Relaxed structures: Zn0.25Cd0.75Se/ZnSe0.375Te0.625 on Zn0.25Cd0.75Se(001)

Each layer is strained to the substrate's lattice, and an alloy is one quasirandom cell.

Bulk ZnSe0.375Te0.625, strained in its (001) plane (ZnSe0.375Te0.625), relaxed in r2SCAN+rVV10:
{"group": "Pm", "cell": {"a": 8.482, "b": 8.482, "c": 11.651, "beta": 90.0}, "sites": [["Se", "1a", 0.0042, 0, 0.4311], ["Se", "1a", 0.4963, 0, 0.9427], ["Se", "1a", 0.4965, 0, 0.4327], ["Se", "1b", 0.4949, 0.5, 0.4331], ["Se", "2c", 0.2546, 0.2464, 0.1932], ["Te", "1a", 0.0029, 0, 0.9419], ["Te", "1b", 0.0031, 0.5, 0.4326], ["Te", "1b", 0.0036, 0.5, 0.9429], ["Te", "1b", 0.4963, 0.5, 0.9423], ["Te", "2c", 0.2534, 0.2458, 0.6825], ["Te", "2c", 0.7464, 0.2465, 0.1914], ["Te", "2c", 0.7466, 0.2463, 0.6826], ["Zn", "1a", 0.2521, 0, 0.3122], ["Zn", "1a", 0.2626, 0, 0.818], ["Zn", "1a", 0.7368, 0, 0.8205], ["Zn", "1a", 0.7494, 0, 0.325], ["Zn", "1b", 0.2499, 0.5, 0.8084], ["Zn", "1b", 0.2614, 0.5, 0.3049], ["Zn", "1b", 0.7364, 0.5, 0.3173], ["Zn", "1b", 0.7498, 0.5, 0.8125], ["Zn", "2c", 0.0014, 0.2367, 0.5542], ["Zn", "2c", 0.0129, 0.2491, 0.0748], ["Zn", "2c", 0.4881, 0.2379, 0.0656], ["Zn", "2c", 0.4984, 0.2494, 0.5467]]}

A superlattice of the two layers (17 Cd, 35 Se, 13 Te and 31 Zn atoms), relaxed in r2SCAN:
96
Lattice="8.4825 0 0 0 8.4825 0 0 0 35.462" pbc="T T T"
Cd 4.162 0.003 0.677
Zn 0.082 0.069 0.736
Cd 0.079 4.159 0.72
Cd 4.146 4.235 0.659
Se 6.458 0.009 2.038
Se 6.334 4.248 2.134
Se 2.029 0.014 2.287
Se 2.133 4.239 2.385
Zn 2.112 2.108 3.672
Cd 6.352 2.101 3.651
Zn 2.097 6.385 3.672
Cd 6.372 6.395 3.667
Se 0.1 2.124 5.086
Se 4.124 2.11 5.092
Se 0.114 6.364 5.13
Se 4.116 6.373 5.105
Cd 0.062 0.025 6.688
Cd 4.173 0.011 6.699
Cd 0.054 4.222 6.697
Cd 4.165 4.228 6.701
Se 6.364 0.002 8.182
Se 6.362 4.246 8.21
Se 2.113 0.111 8.355
Se 2.098 4.124 8.382
Zn 2.097 2.098 9.814
Cd 6.392 2.108 9.793
Cd 2.098 6.372 9.799
Cd 6.398 6.382 9.789
Se 4.13 2.12 11.207
Se 0.116 2.009 11.311
Se 4.246 6.36 11.319
Se 0.01 6.477 11.418
Zn 0.058 0.027 12.829
Cd 4.186 0.033 12.841
Cd 0.049 4.214 12.811
Cd 4.171 4.205 12.837
Se 6.479 0.029 14.197
Se 6.359 4.23 14.309
Se 2.007 0.01 14.379
Se 2.101 4.242 14.486
Zn 2.079 2.102 15.758
Cd 6.402 2.095 15.847
Zn 2.094 6.392 15.76
Cd 6.38 6.403 15.809
Se 4.091 2.105 17.188
Se 4.095 6.382 17.207
Se 0.154 2.118 17.288
Se 0.142 6.378 17.263
Zn 4.094 0.019 18.535
Zn 4.097 4.224 18.513
Zn 0.149 4.258 18.583
Zn 0.151 8.48 18.609
Te 6.34 0.014 19.94
Te 6.34 4.231 19.925
Se 2.15 4.234 20.04
Se 2.151 0.013 20.059
Zn 2.142 2.127 21.412
Zn 2.201 6.36 21.365
Zn 6.26 6.36 21.445
Zn 6.359 2.124 21.496
Se 0.023 2.122 22.796
Se 4.231 2.123 22.802
Te 0.009 6.36 22.849
Se 4.217 6.362 22.821
Zn 4.241 0.01 24.157
Zn 4.241 4.233 24.155
Zn 0.004 0.121 24.264
Zn 0.004 4.119 24.262
Te 2.158 0.036 25.758
Te 6.329 0.036 25.776
Te 2.157 4.202 25.751
Te 6.329 4.204 25.771
Zn 2.129 6.356 27.241
Zn 6.358 6.358 27.293
Zn 2.235 2.123 27.354
Zn 6.247 2.123 27.401
Te 0.028 2.125 28.808
Se 4.212 2.128 28.837
Te 4.216 6.349 28.83
Te 0.032 6.353 28.814
Zn 0.101 0.005 30.35
Zn 4.155 0.1 30.268
Zn 4.16 4.136 30.311
Zn 0.102 4.232 30.375
Se 2.154 0.029 31.729
Te 6.341 0.028 31.753
Se 2.144 4.199 31.773
Te 6.359 4.199 31.804
Zn 2.202 6.372 33.047
Zn 2.109 2.091 33.162
Zn 6.263 6.375 33.26
Zn 6.397 2.088 33.37
Se 4.187 2.113 34.54
Se 4.168 6.365 34.535
Se 0.075 2.006 34.637
Te 0.061 6.453 34.602
